Relaxed structures from a DFT study of the reaction Pb (adatom) + Ge (top layer) → Pb (top layer) + Ge (adatom) (an adatom's exchange into the top layer) on clean Si(001)-2×1, with its top layer of Ge

They can include metastable forms and reference structures, such as a clean host or a free molecule. Learned potentials proposed many of the starting structures, and made any amorphous part.

A slab (Ge16H32PbSi96), relaxed in r2SCAN+rVV10 with the first 64 atoms held:
145
Lattice="15.3748 0 0 0 15.3748 0 0 0 25" pbc="T T F"
H 1.922 0.789 6
H 5.766 0.789 6
H 9.609 0.789 6
H 13.453 0.789 6
H 1.922 3.055 6
H 5.766 3.055 6
H 9.609 3.055 6
H 13.453 3.055 6
H 1.922 4.633 6
H 5.766 4.633 6
H 9.609 4.633 6
H 13.453 4.633 6
H 1.922 6.899 6
H 5.766 6.899 6
H 9.609 6.899 6
H 13.453 6.899 6
H 1.922 8.476 6
H 5.766 8.476 6
H 9.609 8.476 6
H 13.453 8.476 6
H 1.922 10.742 6
H 5.766 10.742 6
H 9.609 10.742 6
H 13.453 10.742 6
H 1.922 12.32 6
H 5.766 12.32 6
H 9.609 12.32 6
H 13.453 12.32 6
H 1.922 14.586 6
H 5.766 14.586 6
H 9.609 14.586 6
H 13.453 14.586 6
Si 1.922 1.922 6.968
Si 5.766 1.922 6.968
Si 9.609 1.922 6.968
Si 13.453 1.922 6.968
Si 1.922 5.766 6.968
Si 5.766 5.766 6.968
Si 9.609 5.766 6.968
Si 13.453 5.766 6.968
Si 1.922 9.609 6.968
Si 5.766 9.609 6.968
Si 9.609 9.609 6.968
Si 13.453 9.609 6.968
Si 1.922 13.453 6.968
Si 5.766 13.453 6.968
Si 9.609 13.453 6.968
Si 13.453 13.453 6.968
Si 0 1.922 8.327
Si 3.844 1.922 8.327
Si 7.687 1.922 8.327
Si 11.531 1.922 8.327
Si 0 5.766 8.327
Si 3.844 5.766 8.327
Si 7.687 5.766 8.327
Si 11.531 5.766 8.327
Si 0 9.609 8.327
Si 3.844 9.609 8.327
Si 7.687 9.609 8.327
Si 11.531 9.609 8.327
Si 0 13.453 8.327
Si 3.844 13.453 8.327
Si 7.687 13.453 8.327
Si 11.531 13.453 8.327
Si 3.864 0.003 9.69
Si 7.645 0 9.69
Si 11.538 0 9.692
Si 15.321 0.001 9.688
Si 3.891 3.839 9.676
Si 7.677 3.843 9.681
Si 11.586 3.841 9.684
Si 15.358 3.841 9.68
Si 3.851 7.693 9.673
Si 7.646 7.689 9.678
Si 11.554 7.691 9.679
Si 15.324 7.689 9.683
Si 3.892 11.531 9.684
Si 7.674 11.529 9.685
Si 11.575 11.527 9.691
Si 15.357 11.531 9.686
Si 1.899 0.003 10.964
Si 9.586 0.009 10.989
Si 1.942 3.837 10.953
Si 9.636 3.813 10.962
Si 1.899 7.691 10.96
Si 9.599 7.678 10.957
Si 1.942 11.533 10.964
Si 9.625 11.522 10.979
Si 5.752 0.015 11.128
Si 13.425 0.004 11.126
Si 5.783 3.828 11.101
Si 13.481 3.836 11.119
Si 5.738 7.706 11.088
Si 13.432 7.687 11.121
Si 5.789 11.542 11.117
Si 13.472 11.532 11.126
Si 1.923 1.926 12.303
Si 9.577 1.924 12.339
Si 9.665 5.748 12.262
Si 1.924 5.76 12.28
Si 1.914 9.61 12.302
Si 9.593 9.583 12.313
Si 9.606 13.445 12.311
Si 1.919 13.455 12.3
Si 5.766 5.778 12.439
Si 5.799 1.932 12.539
Si 13.437 1.924 12.531
Si 13.468 5.76 12.508
Si 5.746 9.615 12.502
Si 13.447 9.607 12.522
Si 5.767 13.462 12.515
Si 13.441 13.455 12.523
Si 7.791 5.793 13.638
Si 3.792 5.656 13.745
Si 0.074 1.793 13.799
Si 7.783 1.898 13.848
Si 3.787 2.054 13.78
Si 11.437 2.066 13.812
Si 11.476 5.578 13.788
Si 0.093 5.889 13.784
Si 0.071 9.478 13.8
Si 7.726 9.524 13.796
Si 11.445 9.737 13.805
Si 3.765 9.754 13.791
Si 3.769 13.337 13.788
Si 11.446 13.334 13.807
Si 0.068 13.581 13.792
Si 7.753 13.61 13.804
Ge 2.912 0.013 14.604
Ge 10.57 0.014 14.609
Ge 0.949 3.842 14.616
Ge 10.664 7.643 14.588
Ge 2.93 7.694 14.596
Ge 0.932 11.532 14.604
Ge 8.615 11.568 14.625
Ge 8.407 3.874 15.089
Ge 8.252 7.641 15.232
Ge 8.197 0.036 15.396
Ge 3.366 3.866 15.367
Ge 10.97 3.851 15.438
Ge 0.545 7.677 15.403
Ge 3.317 11.545 15.405
Ge 10.999 11.533 15.418
Ge 0.53 15.373 15.406
Pb 6.531 5.504 16.254

A slab (Ge16H32PbSi96), relaxed in r2SCAN+rVV10 with the first 64 atoms held:
145
Lattice="15.3748 0 0 0 15.3748 0 0 0 25" pbc="T T F"
H 1.922 0.789 6
H 5.766 0.789 6
H 9.609 0.789 6
H 13.453 0.789 6
H 1.922 3.055 6
H 5.766 3.055 6
H 9.609 3.055 6
H 13.453 3.055 6
H 1.922 4.633 6
H 5.766 4.633 6
H 9.609 4.633 6
H 13.453 4.633 6
H 1.922 6.899 6
H 5.766 6.899 6
H 9.609 6.899 6
H 13.453 6.899 6
H 1.922 8.476 6
H 5.766 8.476 6
H 9.609 8.476 6
H 13.453 8.476 6
H 1.922 10.742 6
H 5.766 10.742 6
H 9.609 10.742 6
H 13.453 10.742 6
H 1.922 12.32 6
H 5.766 12.32 6
H 9.609 12.32 6
H 13.453 12.32 6
H 1.922 14.586 6
H 5.766 14.586 6
H 9.609 14.586 6
H 13.453 14.586 6
Si 1.922 1.922 6.968
Si 5.766 1.922 6.968
Si 9.609 1.922 6.968
Si 13.453 1.922 6.968
Si 1.922 5.766 6.968
Si 5.766 5.766 6.968
Si 9.609 5.766 6.968
Si 13.453 5.766 6.968
Si 1.922 9.609 6.968
Si 5.766 9.609 6.968
Si 9.609 9.609 6.968
Si 13.453 9.609 6.968
Si 1.922 13.453 6.968
Si 5.766 13.453 6.968
Si 9.609 13.453 6.968
Si 13.453 13.453 6.968
Si 0 1.922 8.327
Si 3.844 1.922 8.327
Si 7.687 1.922 8.327
Si 11.531 1.922 8.327
Si 0 5.766 8.327
Si 3.844 5.766 8.327
Si 7.687 5.766 8.327
Si 11.531 5.766 8.327
Si 0 9.609 8.327
Si 3.844 9.609 8.327
Si 7.687 9.609 8.327
Si 11.531 9.609 8.327
Si 0 13.453 8.327
Si 3.844 13.453 8.327
Si 7.687 13.453 8.327
Si 11.531 13.453 8.327
Si 3.865 0 9.686
Si 15.328 0 9.683
Si 3.897 3.845 9.687
Si 7.677 3.843 9.683
Si 11.583 3.844 9.686
Si 15.356 3.846 9.691
Si 3.853 7.684 9.682
Si 7.64 7.684 9.685
Si 11.544 7.687 9.684
Si 15.323 7.683 9.681
Si 3.885 11.535 9.676
Si 7.667 11.537 9.675
Si 11.574 11.531 9.682
Si 15.36 11.534 9.678
Si 7.647 15.373 9.692
Si 11.547 15.372 9.687
Si 1.904 0.002 10.963
Si 1.946 3.846 10.965
Si 9.632 3.848 10.964
Si 1.895 7.685 10.964
Si 9.587 7.675 10.969
Si 1.94 11.532 10.961
Si 9.617 11.525 10.953
Si 9.596 15.368 10.984
Si 5.75 0.004 11.127
Si 13.433 0.004 11.118
Si 5.798 3.848 11.123
Si 13.47 3.854 11.134
Si 5.739 7.681 11.109
Si 13.432 7.676 11.114
Si 5.779 11.547 11.098
Si 13.477 11.534 11.105
Si 1.929 1.923 12.3
Si 9.623 1.926 12.304
Si 1.922 5.766 12.305
Si 9.644 5.763 12.313
Si 1.911 9.61 12.297
Si 9.605 9.609 12.276
Si 9.624 13.428 12.315
Si 1.929 13.454 12.296
Si 5.777 1.928 12.523
Si 13.459 1.923 12.517
Si 5.775 5.771 12.525
Si 13.428 5.773 12.548
Si 5.729 9.621 12.468
Si 13.456 9.61 12.479
Si 5.771 13.452 12.518
Si 13.471 13.452 12.507
Si 7.71 9.488 13.72
Si 11.45 9.649 13.705
Si 0.081 1.795 13.792
Si 7.78 1.803 13.797
Si 3.777 2.055 13.795
Si 11.47 2.061 13.801
Si 3.775 5.64 13.797
Si 11.42 5.677 13.842
Si 0.068 5.897 13.796
Si 7.795 5.851 13.789
Si 0.058 9.479 13.785
Si 3.761 9.74 13.782
Si 3.774 13.324 13.792
Si 11.487 13.35 13.8
Si 0.084 13.583 13.79
Si 7.774 13.558 13.799
Ge 2.916 0.003 14.602
Ge 10.602 0.016 14.618
Ge 0.935 3.849 14.605
Ge 8.68 3.831 14.646
Ge 2.909 7.69 14.602
Ge 0.931 11.525 14.595
Ge 8.585 11.484 14.616
Ge 10.942 7.716 15.021
Ge 8.143 7.721 15.269
Ge 11.045 11.456 15.28
Ge 0.533 0.001 15.405
Ge 3.319 3.846 15.407
Ge 11.06 3.848 15.431
Ge 0.523 7.693 15.404
Ge 3.315 11.529 15.401
Ge 8.221 15.368 15.397
Pb 9.89 9.233 17.013

A slab (Ge16H32PbSi96), relaxed in r2SCAN+rVV10 with the first 64 atoms held:
145
Lattice="15.3748 0 0 0 15.3748 0 0 0 25" pbc="T T F"
H 1.922 0.789 6
H 5.766 0.789 6
H 9.609 0.789 6
H 13.453 0.789 6
H 1.922 3.055 6
H 5.766 3.055 6
H 9.609 3.055 6
H 13.453 3.055 6
H 1.922 4.633 6
H 5.766 4.633 6
H 9.609 4.633 6
H 13.453 4.633 6
H 1.922 6.899 6
H 5.766 6.899 6
H 9.609 6.899 6
H 13.453 6.899 6
H 1.922 8.476 6
H 5.766 8.476 6
H 9.609 8.476 6
H 13.453 8.476 6
H 1.922 10.742 6
H 5.766 10.742 6
H 9.609 10.742 6
H 13.453 10.742 6
H 1.922 12.32 6
H 5.766 12.32 6
H 9.609 12.32 6
H 13.453 12.32 6
H 1.922 14.586 6
H 5.766 14.586 6
H 9.609 14.586 6
H 13.453 14.586 6
Si 1.922 1.922 6.968
Si 5.766 1.922 6.968
Si 9.609 1.922 6.968
Si 13.453 1.922 6.968
Si 1.922 5.766 6.968
Si 5.766 5.766 6.968
Si 9.609 5.766 6.968
Si 13.453 5.766 6.968
Si 1.922 9.609 6.968
Si 5.766 9.609 6.968
Si 9.609 9.609 6.968
Si 13.453 9.609 6.968
Si 1.922 13.453 6.968
Si 5.766 13.453 6.968
Si 9.609 13.453 6.968
Si 13.453 13.453 6.968
Si 0 1.922 8.327
Si 3.844 1.922 8.327
Si 7.687 1.922 8.327
Si 11.531 1.922 8.327
Si 0 5.766 8.327
Si 3.844 5.766 8.327
Si 7.687 5.766 8.327
Si 11.531 5.766 8.327
Si 0 9.609 8.327
Si 3.844 9.609 8.327
Si 7.687 9.609 8.327
Si 11.531 9.609 8.327
Si 0 13.453 8.327
Si 3.844 13.453 8.327
Si 7.687 13.453 8.327
Si 11.531 13.453 8.327
Si 3.862 0.003 9.691
Si 7.636 0.001 9.686
Si 11.542 -0.001 9.683
Si 15.321 0.002 9.688
Si 3.895 3.839 9.681
Si 7.674 3.843 9.684
Si 11.578 3.84 9.685
Si 15.366 3.84 9.682
Si 3.858 7.69 9.678
Si 7.643 7.688 9.682
Si 11.552 7.693 9.675
Si 15.333 7.691 9.677
Si 3.891 11.531 9.683
Si 7.672 11.528 9.687
Si 11.572 11.528 9.693
Si 15.354 11.531 9.686
Si 1.898 0.002 10.965
Si 9.587 0.004 10.963
Si 1.949 3.842 10.964
Si 9.632 3.83 10.969
Si 1.904 7.688 10.961
Si 9.601 7.68 10.952
Si 1.94 11.533 10.963
Si 9.623 11.523 10.985
Si 5.748 0.01 11.134
Si 13.42 0.005 11.124
Si 5.787 3.832 11.115
Si 13.48 3.838 11.109
Si 5.741 7.69 11.106
Si 13.439 7.703 11.099
Si 5.786 11.535 11.118
Si 13.468 11.536 11.127
Si 1.921 1.923 12.306
Si 9.574 1.918 12.313
Si 1.933 5.767 12.297
Si 9.613 5.765 12.273
Si 1.915 9.61 12.296
Si 9.594 9.582 12.316
Si 1.915 13.454 12.3
Si 9.595 13.457 12.303
Si 5.791 1.929 12.548
Si 13.443 1.929 12.527
Si 5.765 5.766 12.48
Si 13.489 5.777 12.468
Si 5.748 9.608 12.508
Si 13.448 9.609 12.519
Si 5.759 13.454 12.516
Si 13.441 13.46 12.522
Si 11.505 5.65 13.717
Si 7.772 5.801 13.706
Si 0.069 1.794 13.798
Si 7.798 1.831 13.842
Si 11.422 2.013 13.792
Si 3.775 2.057 13.797
Si 3.786 5.637 13.785
Si 0.083 5.894 13.782
Si 0.07 9.478 13.792
Si 7.731 9.501 13.804
Si 3.76 9.742 13.791
Si 11.446 9.72 13.8
Si 3.763 13.329 13.792
Si 11.438 13.34 13.796
Si 0.066 13.584 13.794
Si 7.748 13.59 13.8
Ge 2.908 0.008 14.605
Ge 0.935 3.844 14.603
Ge 10.633 7.647 14.614
Ge 2.913 7.683 14.595
Ge 0.928 11.532 14.601
Ge 8.615 11.544 14.615
Ge 10.537 15.367 14.646
Ge 8.275 3.868 15.022
Ge 11.067 3.884 15.266
Ge 8.178 7.607 15.285
Ge 0.525 0 15.407
Ge 8.157 0.002 15.431
Ge 3.321 3.852 15.405
Ge 0.529 7.683 15.401
Ge 3.311 11.535 15.405
Ge 10.996 11.53 15.395
Pb 9.322 5.369 17.028

A slab (Ge16H32PbSi96), relaxed in r2SCAN+rVV10 with the first 64 atoms held:
145
Lattice="15.3748 0 0 0 15.3748 0 0 0 25" pbc="T T F"
H 1.922 0.789 6
H 5.766 0.789 6
H 9.609 0.789 6
H 13.453 0.789 6
H 1.922 3.055 6
H 5.766 3.055 6
H 9.609 3.055 6
H 13.453 3.055 6
H 1.922 4.633 6
H 5.766 4.633 6
H 9.609 4.633 6
H 13.453 4.633 6
H 1.922 6.899 6
H 5.766 6.899 6
H 9.609 6.899 6
H 13.453 6.899 6
H 1.922 8.476 6
H 5.766 8.476 6
H 9.609 8.476 6
H 13.453 8.476 6
H 1.922 10.742 6
H 5.766 10.742 6
H 9.609 10.742 6
H 13.453 10.742 6
H 1.922 12.32 6
H 5.766 12.32 6
H 9.609 12.32 6
H 13.453 12.32 6
H 1.922 14.586 6
H 5.766 14.586 6
H 9.609 14.586 6
H 13.453 14.586 6
Si 1.922 1.922 6.968
Si 5.766 1.922 6.968
Si 9.609 1.922 6.968
Si 13.453 1.922 6.968
Si 1.922 5.766 6.968
Si 5.766 5.766 6.968
Si 9.609 5.766 6.968
Si 13.453 5.766 6.968
Si 1.922 9.609 6.968
Si 5.766 9.609 6.968
Si 9.609 9.609 6.968
Si 13.453 9.609 6.968
Si 1.922 13.453 6.968
Si 5.766 13.453 6.968
Si 9.609 13.453 6.968
Si 13.453 13.453 6.968
Si 0 1.922 8.327
Si 3.844 1.922 8.327
Si 7.687 1.922 8.327
Si 11.531 1.922 8.327
Si 0 5.766 8.327
Si 3.844 5.766 8.327
Si 7.687 5.766 8.327
Si 11.531 5.766 8.327
Si 0 9.609 8.327
Si 3.844 9.609 8.327
Si 7.687 9.609 8.327
Si 11.531 9.609 8.327
Si 0 13.453 8.327
Si 3.844 13.453 8.327
Si 7.687 13.453 8.327
Si 11.531 13.453 8.327
Si 3.886 -0.001 9.691
Si 11.585 -0.001 9.688
Si 15.368 0 9.693
Si 3.857 3.846 9.685
Si 7.639 3.843 9.684
Si 11.549 3.844 9.686
Si 15.331 3.847 9.691
Si 3.885 7.686 9.678
Si 7.68 7.682 9.673
Si 11.582 7.686 9.683
Si 15.352 7.684 9.679
Si 3.854 11.531 9.681
Si 7.64 11.536 9.676
Si 11.547 11.534 9.68
Si 15.32 11.533 9.684
Si 7.667 15.372 9.691
Si 9.589 3.843 10.964
Si 1.906 3.853 10.98
Si 1.931 7.697 10.957
Si 9.632 7.684 10.961
Si 9.588 11.539 10.953
Si 1.895 11.562 10.963
Si 1.946 15.366 10.99
Si 9.632 15.372 10.964
Si 5.742 3.832 11.117
Si 13.433 3.843 11.126
Si 5.793 7.669 11.088
Si 13.473 7.689 11.121
Si 5.748 11.546 11.101
Si 13.424 11.54 11.119
Si 5.78 15.359 11.129
Si 13.481 15.372 11.126
Si 1.925 1.93 12.313
Si 9.612 1.92 12.299
Si 1.938 5.792 12.312
Si 9.617 5.765 12.303
Si 1.866 9.626 12.263
Si 9.606 9.615 12.279
Si 1.955 13.45 12.34
Si 9.609 13.449 12.305
Si 5.766 9.597 12.439
Si 5.765 1.912 12.516
Si 13.464 1.921 12.523
Si 5.785 5.759 12.503
Si 13.458 5.768 12.522
Si 13.437 9.616 12.507
Si 5.732 13.442 12.54
Si 13.469 13.453 12.53
Si 3.742 9.582 13.637
Si 7.74 9.716 13.747
Si 3.78 1.761 13.806
Si 11.462 1.797 13.79
Si 0.084 2.043 13.808
Si 7.763 2.034 13.787
Si 0.085 5.639 13.803
Si 7.765 5.616 13.794
Si 3.804 5.847 13.795
Si 11.461 5.9 13.801
Si 11.437 9.491 13.781
Si 0.052 9.799 13.788
Si 0.093 13.312 13.811
Si 7.745 13.316 13.782
Si 3.749 13.474 13.85
Si 11.459 13.586 13.8
Ge 2.916 3.802 14.625
Ge 10.599 3.846 14.605
Ge 0.86 7.733 14.586
Ge 8.601 7.677 14.595
Ge 10.581 11.538 14.613
Ge 0.959 15.363 14.61
Ge 8.619 15.357 14.604
Ge 3.12 11.496 15.09
Ge 3.273 7.732 15.227
Ge 11.001 0.006 15.405
Ge 0.531 3.843 15.418
Ge 8.215 3.825 15.406
Ge 10.987 7.702 15.401
Ge 0.559 11.526 15.436
Ge 8.167 11.506 15.371
Ge 3.333 15.336 15.398
Pb 4.986 9.852 16.259

A slab (Ge16H32PbSi96), relaxed in r2SCAN+rVV10 with the first 64 atoms held:
145
Lattice="15.3748 0 0 0 15.3748 0 0 0 25" pbc="T T F"
H 1.922 0.789 6
H 5.766 0.789 6
H 9.609 0.789 6
H 13.453 0.789 6
H 1.922 3.055 6
H 5.766 3.055 6
H 9.609 3.055 6
H 13.453 3.055 6
H 1.922 4.633 6
H 5.766 4.633 6
H 9.609 4.633 6
H 13.453 4.633 6
H 1.922 6.899 6
H 5.766 6.899 6
H 9.609 6.899 6
H 13.453 6.899 6
H 1.922 8.476 6
H 5.766 8.476 6
H 9.609 8.476 6
H 13.453 8.476 6
H 1.922 10.742 6
H 5.766 10.742 6
H 9.609 10.742 6
H 13.453 10.742 6
H 1.922 12.32 6
H 5.766 12.32 6
H 9.609 12.32 6
H 13.453 12.32 6
H 1.922 14.586 6
H 5.766 14.586 6
H 9.609 14.586 6
H 13.453 14.586 6
Si 1.922 1.922 6.968
Si 5.766 1.922 6.968
Si 9.609 1.922 6.968
Si 13.453 1.922 6.968
Si 1.922 5.766 6.968
Si 5.766 5.766 6.968
Si 9.609 5.766 6.968
Si 13.453 5.766 6.968
Si 1.922 9.609 6.968
Si 5.766 9.609 6.968
Si 9.609 9.609 6.968
Si 13.453 9.609 6.968
Si 1.922 13.453 6.968
Si 5.766 13.453 6.968
Si 9.609 13.453 6.968
Si 13.453 13.453 6.968
Si 0 1.922 8.327
Si 3.844 1.922 8.327
Si 7.687 1.922 8.327
Si 11.531 1.922 8.327
Si 0 5.766 8.327
Si 3.844 5.766 8.327
Si 7.687 5.766 8.327
Si 11.531 5.766 8.327
Si 0 9.609 8.327
Si 3.844 9.609 8.327
Si 7.687 9.609 8.327
Si 11.531 9.609 8.327
Si 0 13.453 8.327
Si 3.844 13.453 8.327
Si 7.687 13.453 8.327
Si 11.531 13.453 8.327
Si 3.885 0.001 9.691
Si 7.666 0.002 9.691
Si 11.584 0.001 9.687
Si 15.368 0 9.693
Si 3.855 3.845 9.68
Si 7.639 3.839 9.677
Si 11.546 3.841 9.68
Si 15.32 3.842 9.683
Si 3.885 7.689 9.679
Si 7.68 7.692 9.673
Si 11.582 7.689 9.683
Si 15.353 7.692 9.68
Si 3.859 11.528 9.685
Si 7.639 11.531 9.685
Si 11.55 11.531 9.686
Si 15.332 11.527 9.692
Si 1.944 0.011 10.991
Si 9.632 -0.001 10.966
Si 1.896 3.816 10.961
Si 9.588 3.834 10.954
Si 1.933 7.68 10.956
Si 9.632 7.687 10.96
Si 1.907 11.523 10.979
Si 9.59 11.526 10.963
Si 5.779 0.016 11.13
Si 13.48 0.004 11.126
Si 5.747 3.828 11.102
Si 13.424 3.835 11.119
Si 5.793 7.706 11.087
Si 13.474 7.686 11.12
Si 5.743 11.543 11.118
Si 13.434 11.534 11.126
Si 1.951 1.929 12.336
Si 9.605 1.923 12.305
Si 1.866 5.751 12.261
Si 9.606 5.757 12.281
Si 1.938 9.586 12.313
Si 9.616 9.605 12.301
Si 1.925 13.446 12.311
Si 9.612 13.448 12.297
Si 5.762 5.778 12.44
Si 5.728 1.933 12.54
Si 13.469 1.923 12.53
Si 13.437 5.759 12.506
Si 5.785 9.615 12.502
Si 13.457 9.607 12.519
Si 5.765 13.462 12.515
Si 13.463 13.456 12.523
Si 3.738 5.792 13.64
Si 7.737 5.656 13.745
Si 11.456 1.797 13.795
Si 3.744 1.899 13.848
Si 0.092 2.065 13.81
Si 7.74 2.057 13.785
Si 0.055 5.575 13.785
Si 11.44 5.895 13.784
Si 3.807 9.523 13.796
Si 11.459 9.478 13.799
Si 0.082 9.734 13.802
Si 7.766 9.751 13.791
Si 0.084 13.332 13.808
Si 7.764 13.339 13.783
Si 3.779 13.61 13.803
Si 11.462 13.584 13.791
Ge 0.959 0.012 14.61
Ge 8.618 0.017 14.602
Ge 10.583 3.847 14.611
Ge 0.863 7.641 14.587
Ge 8.599 7.692 14.599
Ge 10.598 11.535 14.601
Ge 2.918 11.567 14.623
Ge 3.118 3.874 15.092
Ge 3.272 7.642 15.231
Ge 3.333 0.036 15.395
Ge 10.997 0.002 15.402
Ge 0.555 3.849 15.435
Ge 8.167 3.87 15.369
Ge 10.987 7.68 15.406
Ge 0.531 11.528 15.418
Ge 8.214 11.547 15.399
Pb 4.989 5.51 16.258

A slab (Ge16H32PbSi96), relaxed in r2SCAN+rVV10 with the first 64 atoms held:
145
Lattice="15.3748 0 0 0 15.3748 0 0 0 25" pbc="T T F"
H 1.922 0.789 6
H 5.766 0.789 6
H 9.609 0.789 6
H 13.453 0.789 6
H 1.922 3.055 6
H 5.766 3.055 6
H 9.609 3.055 6
H 13.453 3.055 6
H 1.922 4.633 6
H 5.766 4.633 6
H 9.609 4.633 6
H 13.453 4.633 6
H 1.922 6.899 6
H 5.766 6.899 6
H 9.609 6.899 6
H 13.453 6.899 6
H 1.922 8.476 6
H 5.766 8.476 6
H 9.609 8.476 6
H 13.453 8.476 6
H 1.922 10.742 6
H 5.766 10.742 6
H 9.609 10.742 6
H 13.453 10.742 6
H 1.922 12.32 6
H 5.766 12.32 6
H 9.609 12.32 6
H 13.453 12.32 6
H 1.922 14.586 6
H 5.766 14.586 6
H 9.609 14.586 6
H 13.453 14.586 6
Si 1.922 1.922 6.968
Si 5.766 1.922 6.968
Si 9.609 1.922 6.968
Si 13.453 1.922 6.968
Si 1.922 5.766 6.968
Si 5.766 5.766 6.968
Si 9.609 5.766 6.968
Si 13.453 5.766 6.968
Si 1.922 9.609 6.968
Si 5.766 9.609 6.968
Si 9.609 9.609 6.968
Si 13.453 9.609 6.968
Si 1.922 13.453 6.968
Si 5.766 13.453 6.968
Si 9.609 13.453 6.968
Si 13.453 13.453 6.968
Si 0 1.922 8.327
Si 3.844 1.922 8.327
Si 7.687 1.922 8.327
Si 11.531 1.922 8.327
Si 0 5.766 8.327
Si 3.844 5.766 8.327
Si 7.687 5.766 8.327
Si 11.531 5.766 8.327
Si 0 9.609 8.327
Si 3.844 9.609 8.327
Si 7.687 9.609 8.327
Si 11.531 9.609 8.327
Si 0 13.453 8.327
Si 3.844 13.453 8.327
Si 7.687 13.453 8.327
Si 11.531 13.453 8.327
Si 3.9 0 9.685
Si 15.364 0 9.684
Si 7.646 3.842 9.688
Si 11.535 3.842 9.689
Si 15.334 3.844 9.69
Si 3.864 3.851 9.7
Si 3.881 7.68 9.674
Si 7.674 7.688 9.683
Si 11.58 7.686 9.682
Si 15.361 7.684 9.675
Si 3.833 11.538 9.672
Si 7.648 11.535 9.675
Si 11.545 11.535 9.678
Si 15.332 11.532 9.685
Si 7.676 15.371 9.687
Si 11.575 15.369 9.694
Si 1.949 0.002 10.962
Si 9.583 3.85 10.99
Si 1.904 3.866 10.992
Si 1.935 7.683 10.959
Si 9.634 7.662 10.968
Si 1.895 11.514 10.99
Si 9.594 11.508 10.968
Si 9.624 15.359 10.988
Si 5.798 0.013 11.125
Si 13.479 0.001 11.119
Si 13.428 3.832 11.107
Si 5.762 3.862 11.131
Si 5.774 7.67 11.094
Si 13.481 7.673 11.101
Si 13.431 11.536 11.103
Si 5.731 11.57 11.06
Si 1.927 1.923 12.305
Si 9.607 1.912 12.317
Si 1.924 5.801 12.339
Si 9.579 5.77 12.339
Si 1.933 9.574 12.321
Si 9.666 9.586 12.297
Si 9.586 13.413 12.324
Si 1.92 13.456 12.307
Si 5.724 9.644 12.384
Si 5.768 1.934 12.522
Si 13.449 1.919 12.518
Si 13.439 5.749 12.492
Si 5.803 5.779 12.545
Si 13.48 9.606 12.469
Si 5.742 13.457 12.511
Si 13.459 13.453 12.509
Si 7.72 9.679 13.587
Si 3.776 1.784 13.802
Si 11.455 1.794 13.805
Si 0.073 2.04 13.791
Si 7.755 2.088 13.812
Si 0.04 5.644 13.789
Si 3.802 5.867 13.796
Si 11.459 5.889 13.781
Si 11.522 9.414 13.77
Si 3.817 9.545 13.764
Si 0.065 9.708 13.778
Si 0.071 13.322 13.801
Si 7.72 13.366 13.819
Si 3.768 13.626 13.807
Si 11.461 13.579 13.788
Si 7.792 5.766 13.868
Ge 8.62 0.045 14.641
Ge 2.906 3.832 14.568
Ge 10.588 3.851 14.611
Ge 10.742 11.478 14.582
Ge 2.915 11.569 14.551
Ge 0.933 15.37 14.616
Ge 0.81 7.673 14.709
Ge 8.541 7.763 15.057
Ge 8.326 11.464 15.215
Ge 3.317 0.018 15.429
Ge 0.53 3.843 15.385
Ge 8.215 3.891 15.409
Ge 11.071 7.675 15.408
Ge 0.543 11.509 15.381
Ge 11.009 15.367 15.413
Pb 3.445 7.727 15.8
Ge 6.957 9.425 15.947
